Relaxed point defects in TeFe2O6 (P42/mnm)

Each is one defect in a periodic cell, named by the atoms that it adds and removes. Nearby atoms may have rearranged, and its site needn't be the most stable one. Unless it was free, the lattice is the bulk crystal's, which may come from another functional.

One Te vacancy (Fe20O60Te9, net moment 2 μB), relaxed in r2SCAN+U:
89
Lattice="4.6181 0 -9.1258 -4.6181 9.2362 0 18.4723 -13.8542 0" pbc="T T T"
O 15.194 -7.894 -9.124
Te 13.887 -4.625 -9.119
O 7.884 3.208 -9.113
Te 4.689 4.529 -9.104
O 5.743 -0.093 -8.982
O 16.964 -6.133 -8.937
O 5.905 1.231 -8.936
O 5.718 -0.687 -7.764
O 19.399 -10.081 -7.67
O 17.572 -8.366 -7.673
O 12.971 -3.763 -7.658
O 10.121 -0.92 -7.666
O 8.32 0.83 -7.68
O 3.771 5.453 -7.673
Fe 20.872 -11.621 -7.618
Fe 16.193 -6.926 -7.644
O 14.727 -5.55 -7.643
Fe 11.571 -2.325 -7.627
O 5.561 3.674 -7.63
Fe 2.4 6.855 -7.629
O 3.666 0.977 -7.457
Fe 7.041 2.339 -7.518
Fe 4.53 0.143 -6.152
Fe 18.48 -9.236 -6.089
O 15.302 -7.779 -6.084
O 17.086 -6.044 -6.052
Fe 13.9 -4.617 -6.055
Fe 9.237 0.003 -6.077
O 1.413 6.076 -6.068
O 19.85 -12.398 -5.995
O 12.491 -6.046 -5.968
Fe 9.253 -4.639 -6.035
O 10.64 -3.178 -6.036
O 7.833 -1.432 -6.045
O 12.431 -1.409 -6.045
O 6.09 1.441 -5.982
O 3.194 3.244 -5.981
O 17.534 -8.283 -4.562
Te 16.178 -6.895 -4.575
O 8.286 -3.666 -4.569
O 12.874 -3.658 -4.621
Te 6.915 -2.292 -4.57
Te 11.524 -2.276 -4.576
O 5.564 -0.934 -4.581
O 10.187 -0.893 -4.582
Te 2.315 2.308 -4.566
O 0.954 3.688 -4.566
Te 11.574 -6.942 -4.504
O 10.223 -5.548 -4.532
O 14.824 -5.537 -4.535
O 3.678 0.947 -4.525
O 8.331 0.932 -4.548
O 17.059 -10.643 -3.131
O 15.287 -7.785 -3.082
O 12.488 -6.064 -3.054
Fe 9.257 -4.585 -3.056
Fe 13.719 -4.461 -3.087
O 6.044 -3.208 -3.105
O 10.624 -3.155 -3.127
O 7.829 -1.431 -3.099
Fe 4.653 -0.012 -3.081
O 1.441 1.425 -3.078
O 6.052 1.416 -3.058
O 3.221 3.211 -3.104
Fe 0.034 4.571 -3.086
O -1.424 7.815 -3.058
Fe 13.878 -9.255 -3.028
O 12.97 -3.782 -1.632
Fe 2.409 2.337 -1.554
O 14.788 -10.107 -1.459
O 12.975 -8.346 -1.454
O 10.135 -5.513 -1.465
O 8.344 -3.763 -1.455
Fe 11.701 -2.47 -1.502
Fe 6.955 -2.327 -1.513
O 5.522 -0.908 -1.479
O -0.796 5.414 -1.476
Fe -2.127 6.726 -1.532
Fe 11.583 -6.901 -1.442
O 3.688 0.838 -1.444
O 0.936 3.64 -1.446
O 3.286 -1.439 -0.051
Te 13.884 -9.247 -0.012
O 15.216 -7.779 -0.044
O 6.004 -3.295 -0.003
O 10.599 -3.254 -0.002
O 7.884 -1.384 -0.005
Te 4.639 -0.039 -0.012
O -1.322 3.232 -0.009
